Relaxed structures from a DFT study of these cases:
- butanethiol adsorbed on 4H-SiC(0001), with one H on each top Si atom
- the reaction Si-H* + BuSH → Si-SBu* + H2 (BuSH = butanethiol) on 4H-SiC(0001), with one H on each top Si atom

They can include metastable forms and reference structures, such as a clean host or a free molecule. Learned potentials proposed many of the starting structures, and made any amorphous part.

A slab (C52H34SSi48), relaxed in r2SCAN+rVV10 with the first 36 atoms held:
135
Lattice="10.6518 0 0 -5.3259 9.2248 0 0 0 32.5" pbc="T T F"
H 0 0 6
H 5.326 0 6
H 2.663 1.537 6
H 7.989 1.537 6
H 0 3.075 6
H 5.326 3.075 6
H -2.663 4.612 6
H 2.663 4.612 6
H 0 6.15 6
H 5.326 6.15 6
H -2.663 7.687 6
H 2.663 7.687 6
C 0 0 7.098
C 5.326 0 7.098
C 2.663 1.537 7.098
C 7.989 1.537 7.098
C 0 3.075 7.098
C 5.326 3.075 7.098
C -2.663 4.612 7.098
C 2.663 4.612 7.098
C 0 6.15 7.098
C 5.326 6.15 7.098
C -2.663 7.687 7.098
C 2.663 7.687 7.098
Si 3.551 0 7.729
Si 8.876 0 7.729
Si 0.888 1.537 7.729
Si 6.214 1.537 7.729
Si -1.775 3.075 7.729
Si 3.551 3.075 7.729
Si 0.888 4.612 7.729
Si 6.214 4.612 7.729
Si -1.775 6.15 7.729
Si 3.551 6.15 7.729
Si -4.438 7.687 7.729
Si 0.888 7.687 7.729
C 3.551 0 9.617
C 8.877 0 9.617
C 0.888 1.537 9.617
C 6.214 1.538 9.617
C -1.775 3.075 9.617
C 3.551 3.074 9.617
C 0.888 4.612 9.617
C 6.214 4.612 9.617
C -1.775 6.15 9.617
C 3.551 6.15 9.617
C -4.438 7.687 9.617
C 0.888 7.687 9.617
Si 0 0 10.246
Si 5.326 0 10.246
Si 2.663 1.537 10.246
Si 7.989 1.538 10.246
Si 0 3.075 10.246
Si 5.326 3.075 10.246
Si -2.663 4.612 10.246
Si 2.664 4.612 10.245
Si 0 6.149 10.245
Si 5.326 6.149 10.246
Si -2.663 7.687 10.246
Si 2.663 7.687 10.245
C 0 0 12.13
C 5.326 0 12.129
C 2.663 1.537 12.13
C 7.99 1.537 12.13
C 0 3.075 12.13
C 5.326 3.075 12.13
C -2.663 4.612 12.13
C 2.664 4.611 12.128
C 0 6.149 12.128
C 5.326 6.149 12.13
C -2.663 7.687 12.13
C 2.664 7.687 12.128
Si 1.776 -0.001 12.766
Si 7.102 0 12.763
Si -0.887 1.537 12.765
Si 4.438 1.538 12.764
Si 1.776 3.075 12.764
Si 7.102 3.075 12.765
Si -0.888 4.612 12.764
Si 4.439 4.612 12.765
Si -3.55 6.149 12.766
Si 1.776 6.149 12.76
Si -0.888 7.687 12.762
Si 4.439 7.687 12.764
C 1.777 6.149 14.65
C 7.101 0 14.655
C -0.887 1.537 14.659
C 4.438 1.538 14.655
C 1.776 3.075 14.657
C 7.102 3.074 14.657
C -0.887 4.613 14.656
C 4.439 4.612 14.658
C -3.55 6.149 14.658
C -0.887 7.688 14.655
C 4.439 7.687 14.656
C -3.55 9.223 14.659
Si 5.326 0.001 15.269
Si 2.663 1.537 15.274
Si 7.989 1.537 15.274
Si 0 3.076 15.272
Si 5.327 3.074 15.275
Si -2.663 4.612 15.278
Si 2.663 4.613 15.272
Si 5.326 6.15 15.275
Si 0.003 6.15 15.264
Si -2.662 7.686 15.277
Si 2.663 7.686 15.267
Si -5.326 9.223 15.275
H 5.324 0.003 16.76
H 2.664 1.537 16.765
H 7.988 1.533 16.766
H 0.001 3.078 16.764
H 5.326 3.072 16.765
H -2.66 4.611 16.768
H 2.657 4.618 16.763
H 0.013 6.154 16.754
H 5.324 6.152 16.766
H -2.656 7.685 16.768
H 2.657 7.68 16.756
H 5.324 9.222 16.766
H -0.492 4.92 18.6
H -0.533 7.604 18.583
H 1.668 8.896 18.611
H 1.662 6.396 18.762
H 3.881 7.688 18.802
C -0.221 7.11 19.507
C 1.961 8.386 19.536
H 9.269 0.058 19.554
C 1.293 7.015 19.59
C 3.479 8.297 19.616
S -1.084 5.514 19.651
H -0.616 7.703 20.336
H 1.583 9.005 20.357
H 1.574 6.495 20.511
H 3.795 7.837 20.555

A slab (C52H34SSi48), relaxed in r2SCAN+rVV10 with the first 36 atoms held:
135
Lattice="10.6518 0 0 -5.3259 9.2248 0 0 0 32.5" pbc="T T F"
H 0 0 6
H 5.326 0 6
H 2.663 1.537 6
H 7.989 1.537 6
H 0 3.075 6
H 5.326 3.075 6
H -2.663 4.612 6
H 2.663 4.612 6
H 0 6.15 6
H 5.326 6.15 6
H -2.663 7.687 6
H 2.663 7.687 6
C 0 0 7.098
C 5.326 0 7.098
C 2.663 1.537 7.098
C 7.989 1.537 7.098
C 0 3.075 7.098
C 5.326 3.075 7.098
C -2.663 4.612 7.098
C 2.663 4.612 7.098
C 0 6.15 7.098
C 5.326 6.15 7.098
C -2.663 7.687 7.098
C 2.663 7.687 7.098
Si 3.551 0 7.729
Si 8.876 0 7.729
Si 0.888 1.537 7.729
Si 6.214 1.537 7.729
Si -1.775 3.075 7.729
Si 3.551 3.075 7.729
Si 0.888 4.612 7.729
Si 6.214 4.612 7.729
Si -1.775 6.15 7.729
Si 3.551 6.15 7.729
Si -4.438 7.687 7.729
Si 0.888 7.687 7.729
C 3.551 0 9.617
C 8.877 0 9.617
C 0.888 1.537 9.617
C 6.214 1.538 9.617
C -1.775 3.075 9.617
C 3.551 3.075 9.617
C 0.888 4.612 9.617
C 6.214 4.612 9.617
C -1.775 6.15 9.617
C 3.551 6.15 9.617
C -4.438 7.687 9.617
C 0.888 7.687 9.617
Si 0 0 10.246
Si 5.327 0 10.246
Si 2.663 1.538 10.246
Si 7.989 1.537 10.246
Si 0 3.075 10.246
Si 5.326 3.075 10.246
Si -2.662 4.612 10.245
Si 2.663 4.612 10.246
Si 0.001 6.149 10.246
Si 5.326 6.15 10.246
Si -2.663 7.687 10.245
Si 2.663 7.687 10.246
C 0 0 12.129
C 5.327 0 12.129
C 2.663 1.538 12.13
C 7.989 1.537 12.13
C 0 3.075 12.13
C 5.326 3.075 12.13
C -2.662 4.612 12.129
C 2.663 4.612 12.13
C 0.001 6.149 12.129
C 5.326 6.15 12.129
C -2.663 7.687 12.128
C 2.663 7.687 12.13
Si 1.776 0 12.763
Si 7.102 0 12.765
Si -0.887 1.537 12.765
Si 4.439 1.537 12.764
Si 1.776 3.075 12.765
Si 7.101 3.074 12.764
Si -0.887 4.612 12.764
Si 4.438 4.612 12.765
Si -3.551 6.149 12.761
Si 1.776 6.15 12.765
Si -0.887 7.687 12.762
Si 4.439 7.687 12.764
C 1.776 0 14.654
C 7.101 0 14.659
C -0.887 1.537 14.657
C 4.439 1.538 14.657
C 1.775 3.075 14.658
C 7.102 3.074 14.656
C -0.887 4.613 14.657
C 4.438 4.612 14.657
C -3.551 6.149 14.652
C 1.776 6.15 14.657
C -0.887 7.688 14.653
C 4.439 7.687 14.657
Si 0.001 0 15.273
Si 5.325 -0.001 15.273
Si 2.663 1.537 15.274
Si 7.99 1.537 15.275
Si 0 3.075 15.275
Si 5.326 3.075 15.274
Si -2.663 4.613 15.266
Si 2.663 4.613 15.277
Si 5.327 6.149 15.271
Si 0.001 6.152 15.274
Si -2.662 7.686 15.265
Si 2.664 7.686 15.276
H 0.006 0.002 16.763
H 2.662 1.532 16.765
H 7.991 1.54 16.765
H -0.002 3.074 16.766
H 5.329 3.075 16.765
H 2.663 4.613 16.767
H 7.982 4.616 16.759
H 5.334 6.147 16.762
H 0 6.154 16.764
H -2.663 7.68 16.754
H 2.665 7.686 16.767
H -0.005 9.221 16.764
H -1.313 4.707 18.564
H -1.169 7.382 18.632
H -3.412 6.267 18.737
H -3.327 8.773 18.7
H 5.074 7.631 18.797
C -1.514 6.874 19.537
S -0.719 5.24 19.646
C -3.032 6.835 19.595
C -3.652 8.23 19.595
C 5.479 8.186 19.647
H 5.047 9.188 19.626
H -1.11 7.426 20.389
H -3.267 8.796 20.45
H -3.346 6.287 20.489
H 5.133 7.69 20.557

A slab (C52H34SSi48), relaxed in r2SCAN+rVV10 with the first 36 atoms held:
135
Lattice="10.6518 0 0 -5.3259 9.2248 0 0 0 32.5" pbc="T T F"
H 0 0 6
H 5.326 0 6
H 2.663 1.537 6
H 7.989 1.537 6
H 0 3.075 6
H 5.326 3.075 6
H -2.663 4.612 6
H 2.663 4.612 6
H 0 6.15 6
H 5.326 6.15 6
H -2.663 7.687 6
H 2.663 7.687 6
C 0 0 7.098
C 5.326 0 7.098
C 2.663 1.537 7.098
C 7.989 1.537 7.098
C 0 3.075 7.098
C 5.326 3.075 7.098
C -2.663 4.612 7.098
C 2.663 4.612 7.098
C 0 6.15 7.098
C 5.326 6.15 7.098
C -2.663 7.687 7.098
C 2.663 7.687 7.098
Si 3.551 0 7.729
Si 8.876 0 7.729
Si 0.888 1.537 7.729
Si 6.214 1.537 7.729
Si -1.775 3.075 7.729
Si 3.551 3.075 7.729
Si 0.888 4.612 7.729
Si 6.214 4.612 7.729
Si -1.775 6.15 7.729
Si 3.551 6.15 7.729
Si -4.438 7.687 7.729
Si 0.888 7.687 7.729
C 3.551 0 9.617
C 8.877 0 9.617
C 0.888 1.537 9.617
C 6.214 1.538 9.617
C -1.775 3.075 9.617
C 3.551 3.075 9.617
C 0.888 4.612 9.617
C 6.214 4.612 9.617
C -1.775 6.15 9.617
C 3.551 6.15 9.617
C -4.438 7.687 9.617
C 0.888 7.687 9.617
Si 0 0 10.246
Si 5.326 0 10.245
Si 2.663 1.537 10.246
Si 7.989 1.538 10.246
Si 0 3.075 10.246
Si 5.327 3.075 10.246
Si -2.663 4.612 10.246
Si 2.663 4.612 10.246
Si 0 6.149 10.245
Si 5.326 6.15 10.246
Si -2.663 7.687 10.246
Si 2.663 7.687 10.246
C 0 0 12.13
C 5.327 0 12.128
C 2.663 1.537 12.129
C 7.989 1.538 12.13
C 0.001 3.074 12.13
C 5.327 3.075 12.13
C -2.663 4.612 12.129
C 2.664 4.612 12.129
C 0 6.149 12.128
C 5.326 6.149 12.13
C -2.663 7.687 12.128
C 2.664 7.687 12.129
Si 1.775 0 12.764
Si 7.102 0 12.763
Si -0.887 1.537 12.766
Si 4.439 1.537 12.764
Si 1.776 3.074 12.765
Si 7.102 3.075 12.766
Si -0.887 4.611 12.764
Si 4.439 4.612 12.765
Si -3.55 6.149 12.764
Si 1.776 6.15 12.762
Si -0.888 7.687 12.76
Si 4.439 7.687 12.765
C 1.776 0 14.657
C 7.102 -0.001 14.655
C -0.887 1.537 14.658
C 4.439 1.537 14.655
C 1.776 3.074 14.657
C 7.102 3.075 14.658
C -0.887 4.612 14.656
C 4.439 4.612 14.658
C -3.55 6.149 14.656
C 1.776 6.149 14.654
C -0.888 7.687 14.651
C 4.439 7.687 14.658
Si 0 0 15.275
Si 2.664 1.537 15.274
Si 7.989 1.537 15.275
Si 0.001 3.074 15.278
Si 5.327 3.074 15.275
Si -2.661 4.613 15.276
Si 2.663 4.612 15.271
Si 5.327 6.149 15.274
Si 0 6.151 15.265
Si -2.663 7.687 15.269
Si 2.663 7.687 15.272
Si 0.001 9.224 15.267
H 2.668 1.536 16.765
H 7.986 1.533 16.766
H 0.002 3.077 16.768
H 5.325 3.072 16.765
H -2.658 4.616 16.767
H 2.661 4.614 16.763
H 5.329 6.149 16.765
H 0 6.16 16.754
H -2.661 7.684 16.76
H 2.658 7.685 16.764
H -5.324 9.224 16.766
H 0.001 9.217 16.756
H 0.979 5.21 18.597
H -1.421 6.397 18.645
H -1.546 8.936 18.623
H 5.873 1.126 18.8
H 0.671 7.793 18.779
H 4.474 1.924 19.519
C -0.957 8.977 19.547
C 5.139 1.064 19.608
C -0.817 6.453 19.554
C -0.041 7.758 19.613
S 0.217 4.959 19.675
H -1.503 6.373 20.401
H -1.68 8.933 20.369
H 0.558 7.785 20.528
H 5.682 1.156 20.551

A slab (C52H34SSi48), relaxed in r2SCAN+rVV10 with the first 36 atoms held:
135
Lattice="10.6518 0 0 -5.3259 9.2248 0 0 0 32.5" pbc="T T F"
H 0 0 6
H 5.326 0 6
H 2.663 1.537 6
H 7.989 1.537 6
H 0 3.075 6
H 5.326 3.075 6
H -2.663 4.612 6
H 2.663 4.612 6
H 0 6.15 6
H 5.326 6.15 6
H -2.663 7.687 6
H 2.663 7.687 6
C 0 0 7.098
C 5.326 0 7.098
C 2.663 1.537 7.098
C 7.989 1.537 7.098
C 0 3.075 7.098
C 5.326 3.075 7.098
C -2.663 4.612 7.098
C 2.663 4.612 7.098
C 0 6.15 7.098
C 5.326 6.15 7.098
C -2.663 7.687 7.098
C 2.663 7.687 7.098
Si 3.551 0 7.729
Si 8.876 0 7.729
Si 0.888 1.537 7.729
Si 6.214 1.537 7.729
Si -1.775 3.075 7.729
Si 3.551 3.075 7.729
Si 0.888 4.612 7.729
Si 6.214 4.612 7.729
Si -1.775 6.15 7.729
Si 3.551 6.15 7.729
Si -4.438 7.687 7.729
Si 0.888 7.687 7.729
C 3.551 0 9.617
C 8.877 0 9.617
C 0.888 1.537 9.617
C 6.214 1.537 9.617
C -1.775 3.075 9.617
C 3.551 3.075 9.617
C 0.888 4.612 9.617
C 6.214 4.612 9.617
C -1.775 6.15 9.617
C 3.551 6.15 9.617
C -4.438 7.687 9.617
C 0.888 7.687 9.617
Si 0 0 10.246
Si 5.326 0 10.246
Si 2.663 1.537 10.246
Si 7.989 1.537 10.246
Si 0 3.075 10.246
Si 5.326 3.075 10.245
Si -2.662 4.612 10.245
Si 2.663 4.612 10.246
Si 0 6.15 10.246
Si 5.326 6.15 10.245
Si -2.662 7.688 10.246
Si 2.663 7.687 10.246
C 0 0 12.13
C 5.327 -0.001 12.13
C 2.663 1.537 12.13
C 7.989 1.537 12.13
C 0 3.075 12.13
C 5.326 3.074 12.129
C -2.662 4.612 12.128
C 2.663 4.612 12.129
C 0 6.15 12.13
C 5.326 6.15 12.128
C -2.662 7.688 12.129
C 2.663 7.687 12.13
Si 1.776 0 12.765
Si 7.102 0 12.765
Si -0.887 1.537 12.765
Si 4.438 1.537 12.763
Si 1.775 3.075 12.765
Si 7.102 3.075 12.762
Si -0.887 4.612 12.765
Si 4.438 4.612 12.762
Si 1.775 6.15 12.765
Si -3.55 6.15 12.761
Si -0.887 7.687 12.765
Si 4.438 7.687 12.763
C 1.775 0 14.658
C 7.102 0 14.658
C -0.887 1.537 14.658
C 4.438 1.537 14.655
C 1.776 3.075 14.657
C 7.102 3.075 14.654
C -0.887 4.612 14.657
C 4.438 4.612 14.654
C 1.775 6.15 14.657
C -3.55 6.151 14.651
C -0.887 7.687 14.658
C 4.438 7.687 14.655
Si 0 -0.001 15.274
Si 5.326 0 15.274
Si 2.663 1.538 15.274
Si 7.989 1.539 15.273
Si 0 3.075 15.278
Si 5.326 3.074 15.266
Si -2.663 4.614 15.269
Si 2.663 4.612 15.273
Si 0 6.149 15.278
Si 5.328 6.149 15.266
Si -2.663 7.686 15.273
Si 2.664 7.686 15.274
H 5.325 0.004 16.765
H 2.666 1.538 16.764
H 7.988 1.545 16.765
H 0.001 3.073 16.766
H 5.325 3.072 16.757
H -2.668 4.62 16.758
H 2.668 4.614 16.765
H 0 6.149 16.768
H 5.333 6.147 16.755
H -2.667 7.682 16.764
H 2.666 7.686 16.765
H 5.325 9.221 16.765
H 6.917 3.384 18.573
H 4.686 4.648 18.593
H 6.858 5.877 18.737
H 4.625 7.166 18.812
C 7.179 3.898 19.502
S -1.653 3.964 19.477
C 4.982 5.148 19.522
H 3.212 6.412 19.55
C 6.503 5.257 19.567
C 4.298 6.505 19.617
H 6.858 3.255 20.323
H 4.638 4.501 20.337
H 6.809 5.771 20.486
H 4.535 6.998 20.563
H -1.503 4.51 20.695

A slab (C52H34SSi48), relaxed in r2SCAN+rVV10 with the first 36 atoms held:
135
Lattice="10.6518 0 0 -5.3259 9.2248 0 0 0 32.5" pbc="T T F"
H 0 0 6
H 5.326 0 6
H 2.663 1.537 6
H 7.989 1.537 6
H 0 3.075 6
H 5.326 3.075 6
H -2.663 4.612 6
H 2.663 4.612 6
H 0 6.15 6
H 5.326 6.15 6
H -2.663 7.687 6
H 2.663 7.687 6
C 0 0 7.098
C 5.326 0 7.098
C 2.663 1.537 7.098
C 7.989 1.537 7.098
C 0 3.075 7.098
C 5.326 3.075 7.098
C -2.663 4.612 7.098
C 2.663 4.612 7.098
C 0 6.15 7.098
C 5.326 6.15 7.098
C -2.663 7.687 7.098
C 2.663 7.687 7.098
Si 3.551 0 7.729
Si 8.876 0 7.729
Si 0.888 1.537 7.729
Si 6.214 1.537 7.729
Si -1.775 3.075 7.729
Si 3.551 3.075 7.729
Si 0.888 4.612 7.729
Si 6.214 4.612 7.729
Si -1.775 6.15 7.729
Si 3.551 6.15 7.729
Si -4.438 7.687 7.729
Si 0.888 7.687 7.729
C 3.551 0 9.617
C 8.877 0 9.617
C 0.888 1.537 9.617
C 6.214 1.537 9.617
C -1.775 3.075 9.617
C 3.551 3.075 9.617
C 0.888 4.612 9.617
C 6.214 4.612 9.617
C -1.775 6.15 9.617
C 3.551 6.15 9.617
C -4.438 7.687 9.617
C 0.888 7.687 9.617
Si 0 -0.001 10.245
Si 5.326 0 10.246
Si 2.663 1.537 10.246
Si 7.989 1.537 10.245
Si 0.001 3.075 10.245
Si 5.326 3.075 10.246
Si -2.663 4.612 10.246
Si 2.663 4.612 10.246
Si 0 6.15 10.246
Si 5.326 6.149 10.246
Si -2.663 7.687 10.246
Si 2.663 7.687 10.246
C 0 -0.001 12.128
C 5.326 0 12.13
C 2.663 1.537 12.13
C 7.989 1.537 12.128
C 0.001 3.075 12.128
C 5.326 3.075 12.13
C -2.663 4.612 12.13
C 2.663 4.612 12.129
C 0 6.15 12.13
C 5.326 6.149 12.129
C -2.662 7.687 12.13
C 2.663 7.687 12.129
Si 1.776 0 12.764
Si 7.101 0 12.763
Si -0.887 1.538 12.76
Si 4.438 1.537 12.766
Si 1.776 3.075 12.765
Si 7.101 3.075 12.763
Si -0.887 4.612 12.764
Si 4.438 4.612 12.765
Si -3.55 6.15 12.765
Si 1.775 6.149 12.763
Si -0.887 7.687 12.766
Si 4.439 7.687 12.763
C -0.886 1.538 14.65
C 1.775 -0.001 14.655
C 7.101 -0.001 14.655
C 4.438 1.537 14.658
C 1.776 3.075 14.657
C 7.101 3.074 14.655
C -0.887 4.612 14.657
C 4.438 4.613 14.656
C -3.55 6.149 14.658
C 1.775 6.149 14.655
C -0.887 7.688 14.658
C 4.438 7.686 14.655
Si 0 0.001 15.267
Si 5.327 0.001 15.277
Si 2.662 1.536 15.275
Si 7.991 1.537 15.264
Si 0 3.074 15.272
Si 5.325 3.075 15.278
Si -2.663 4.611 15.272
Si 2.664 4.612 15.274
Si 0 6.15 15.274
Si 5.326 6.149 15.274
Si -2.663 7.688 15.275
Si 2.663 7.686 15.268
H -0.006 0.008 16.756
H 5.332 0.002 16.768
H 2.657 1.534 16.766
H 8.003 1.535 16.754
H -0.005 3.068 16.763
H 5.327 3.077 16.767
H 2.663 4.615 16.765
H 7.989 4.608 16.764
H 0.003 6.15 16.765
H 5.327 6.15 16.765
H -2.666 7.689 16.766
H 2.66 7.683 16.759
H 7.429 0.065 18.549
H 7.443 2.749 18.63
H 4.302 8.018 18.584
H 1.178 0.015 18.817
H 9.607 1.29 18.795
C 7.719 0.54 19.49
H -4.079 7.626 19.526
C 4.586 8.508 19.522
C 9.231 0.647 19.601
C -4.549 8.607 19.613
S 6.837 2.124 19.654
H 4.207 7.868 20.326
H 1.989 9.149 20.297
H 9.493 1.146 20.539
H -4.24 9.043 20.566

A slab (C52H34SSi48), relaxed in r2SCAN+rVV10 with the first 36 atoms held:
135
Lattice="10.6518 0 0 -5.3259 9.2248 0 0 0 32.5" pbc="T T F"
H 0 0 6
H 5.326 0 6
H 2.663 1.537 6
H 7.989 1.537 6
H 0 3.075 6
H 5.326 3.075 6
H -2.663 4.612 6
H 2.663 4.612 6
H 0 6.15 6
H 5.326 6.15 6
H -2.663 7.687 6
H 2.663 7.687 6
C 0 0 7.098
C 5.326 0 7.098
C 2.663 1.537 7.098
C 7.989 1.537 7.098
C 0 3.075 7.098
C 5.326 3.075 7.098
C -2.663 4.612 7.098
C 2.663 4.612 7.098
C 0 6.15 7.098
C 5.326 6.15 7.098
C -2.663 7.687 7.098
C 2.663 7.687 7.098
Si 3.551 0 7.729
Si 8.876 0 7.729
Si 0.888 1.537 7.729
Si 6.214 1.537 7.729
Si -1.775 3.075 7.729
Si 3.551 3.075 7.729
Si 0.888 4.612 7.729
Si 6.214 4.612 7.729
Si -1.775 6.15 7.729
Si 3.551 6.15 7.729
Si -4.438 7.687 7.729
Si 0.888 7.687 7.729
C 3.551 0 9.617
C 8.877 0 9.617
C 0.888 1.537 9.617
C 6.214 1.537 9.617
C -1.775 3.075 9.617
C 3.551 3.075 9.617
C 0.888 4.612 9.617
C 6.214 4.612 9.617
C -1.775 6.15 9.617
C 3.551 6.15 9.617
C -4.438 7.687 9.617
C 0.888 7.687 9.617
Si 0 0 10.246
Si 5.326 0 10.246
Si 2.663 1.537 10.246
Si 7.989 1.537 10.246
Si 0 3.075 10.246
Si 5.326 3.075 10.246
Si -2.663 4.612 10.245
Si 2.663 4.612 10.246
Si 0 6.15 10.246
Si 5.326 6.15 10.245
Si -2.662 7.688 10.246
Si 2.663 7.687 10.246
C 0 0 12.13
C 5.327 -0.001 12.13
C 2.663 1.537 12.129
C 7.989 1.537 12.13
C 0 3.075 12.13
C 5.326 3.075 12.129
C -2.662 4.612 12.128
C 2.663 4.612 12.129
C 0 6.15 12.13
C 5.326 6.15 12.128
C -2.662 7.688 12.129
C 2.663 7.687 12.13
Si 1.775 0 12.764
Si 7.102 0 12.765
Si -0.887 1.538 12.765
Si 4.438 1.537 12.762
Si 1.775 3.075 12.764
Si 7.102 3.075 12.763
Si -0.887 4.612 12.766
Si 4.438 4.612 12.762
Si 1.775 6.15 12.765
Si -3.55 6.15 12.761
Si -0.887 7.687 12.765
Si 4.438 7.687 12.763
C 1.775 0 14.658
C 7.102 0 14.658
C -0.888 1.537 14.658
C 4.438 1.536 14.654
C 1.776 3.075 14.657
C 7.101 3.075 14.654
C -0.887 4.612 14.657
C 4.438 4.612 14.655
C 1.775 6.15 14.657
C -3.55 6.151 14.65
C -0.887 7.687 14.658
C 4.438 7.687 14.655
Si 0 -0.001 15.273
Si 5.326 0 15.273
Si 2.663 1.538 15.273
Si 7.989 1.539 15.272
Si 0 3.076 15.276
Si 5.326 3.074 15.266
Si -2.664 4.614 15.273
Si 2.663 4.613 15.273
Si 0 6.149 15.279
Si 5.328 6.15 15.266
Si -2.663 7.686 15.273
Si 2.663 7.686 15.274
H 5.325 0.005 16.764
H 2.666 1.539 16.764
H 7.988 1.543 16.765
H 0.003 3.073 16.766
H 5.323 3.067 16.757
H -2.666 4.621 16.761
H 2.666 4.614 16.765
H 0.001 6.149 16.768
H 5.335 6.149 16.755
H -2.668 7.682 16.764
H 2.667 7.686 16.765
H 5.324 9.222 16.764
H 6.938 3.415 18.491
H 4.692 4.615 18.541
H 6.834 5.883 18.797
H 4.598 7.123 18.838
H -1.325 2.84 19.309
C 7.166 3.866 19.458
C 4.955 5.087 19.493
H 3.171 6.328 19.503
S -1.681 4.104 19.589
C 6.472 5.213 19.586
C 4.251 6.432 19.611
H 6.833 3.187 20.245
H 4.597 4.411 20.277
H 6.746 5.679 20.539
H 4.449 6.894 20.581

A slab (C48H24Si48), relaxed in r2SCAN+rVV10 with the first 36 atoms held:
120
Lattice="10.6518 0 0 -5.3259 9.2248 0 0 0 32.5" pbc="T T F"
H 0 0 6
H 5.326 0 6
H 2.663 1.537 6
H 7.989 1.537 6
H 0 3.075 6
H 5.326 3.075 6
H -2.663 4.612 6
H 2.663 4.612 6
H 0 6.15 6
H 5.326 6.15 6
H -2.663 7.687 6
H 2.663 7.687 6
C 0 0 7.098
C 5.326 0 7.098
C 2.663 1.537 7.098
C 7.989 1.537 7.098
C 0 3.075 7.098
C 5.326 3.075 7.098
C -2.663 4.612 7.098
C 2.663 4.612 7.098
C 0 6.15 7.098
C 5.326 6.15 7.098
C -2.663 7.687 7.098
C 2.663 7.687 7.098
Si 3.551 0 7.729
Si 8.876 0 7.729
Si 0.888 1.537 7.729
Si 6.214 1.537 7.729
Si -1.775 3.075 7.729
Si 3.551 3.075 7.729
Si 0.888 4.612 7.729
Si 6.214 4.612 7.729
Si -1.775 6.15 7.729
Si 3.551 6.15 7.729
Si -4.438 7.687 7.729
Si 0.888 7.687 7.729
C 3.551 0 9.617
C 8.877 0 9.617
C 0.888 1.537 9.617
C 6.214 1.537 9.617
C -1.775 3.075 9.617
C 3.551 3.075 9.617
C 0.888 4.612 9.617
C 6.214 4.612 9.617
C -1.775 6.15 9.617
C 3.551 6.15 9.617
C -4.438 7.687 9.617
C 0.888 7.687 9.617
Si 0 0 10.246
Si 5.326 0 10.246
Si 2.663 1.537 10.246
Si 7.989 1.537 10.246
Si 0 3.075 10.246
Si 5.326 3.075 10.246
Si -2.663 4.612 10.246
Si 2.663 4.612 10.246
Si 0 6.15 10.246
Si 5.326 6.15 10.246
Si -2.663 7.687 10.246
Si 2.663 7.687 10.246
C 0 0 12.129
C 5.326 0 12.129
C 2.663 1.537 12.129
C 7.989 1.537 12.13
C 0 3.075 12.129
C 5.326 3.075 12.129
C -2.663 4.612 12.129
C 2.663 4.612 12.129
C 0 6.149 12.129
C 5.326 6.15 12.129
C -2.663 7.687 12.129
C 2.663 7.687 12.129
Si 1.775 0 12.764
Si 7.102 0 12.764
Si -0.887 1.537 12.764
Si 4.439 1.537 12.764
Si 1.776 3.075 12.764
Si 7.102 3.075 12.764
Si -0.887 4.612 12.764
Si 4.438 4.612 12.764
Si -3.55 6.15 12.764
Si 1.776 6.15 12.764
Si -0.887 7.687 12.764
Si 4.439 7.687 12.764
C 1.775 0 14.656
C 7.102 0 14.656
C -0.887 1.537 14.656
C 4.439 1.537 14.656
C 1.775 3.075 14.656
C 7.102 3.075 14.656
C -0.887 4.612 14.656
C 4.438 4.612 14.656
C -3.55 6.15 14.656
C 1.776 6.15 14.656
C -0.887 7.687 14.656
C 4.438 7.687 14.656
Si 0 -0.001 15.273
Si 5.326 0 15.273
Si 2.663 1.537 15.273
Si 7.989 1.537 15.273
Si 0 3.075 15.273
Si 5.326 3.075 15.273
Si -2.662 4.612 15.273
Si 2.663 4.612 15.273
Si 0 6.15 15.273
Si 5.326 6.15 15.273
Si -2.663 7.687 15.273
Si 2.663 7.687 15.273
H 5.326 0 16.763
H 2.663 1.537 16.763
H 7.989 1.537 16.763
H 0 3.075 16.763
H 5.327 3.074 16.763
H -2.662 4.612 16.763
H 2.663 4.612 16.763
H 0 6.15 16.763
H 5.327 6.15 16.763
H -2.662 7.687 16.763
H 2.663 7.687 16.763
H -5.325 9.224 16.763
